Relaxed crystal structures

LaI2 (R-3m), relaxed in r2SCAN+rVV10:
{"group": "R-3m", "cell": {"a": 4.283, "c": 22.713}, "sites": [["La", "3a", 0, 0, 0], ["I", "6c", 0, 0, 0.2415]]}

LaI2 (P63/mmc), relaxed in r2SCAN+rVV10:
{"group": "P6_3/mmc", "cell": {"a": 4.272, "c": 15.365}, "sites": [["La", "2c", "1/3", "2/3", 0.25], ["I", "4f", "1/3", "2/3", 0.6116]]}

InI2 (P-3m1), relaxed in r2SCAN+rVV10:
{"group": "P-3m1", "cell": {"a": 4.267, "c": 7.084}, "sites": [["In", "1a", 0, 0, 0], ["I", "2d", "1/3", "2/3", 0.2677]]}

AuI2 (P21/c), relaxed in r2SCAN+rVV10:
{"group": "P2_1/c", "cell": {"a": 6.473, "b": 4.303, "c": 7.511, "beta": 110.14}, "sites": [["Au", "2a", 0, 0, 0], ["I", "4e", 0.2725, 0.3466, 0.31]]}
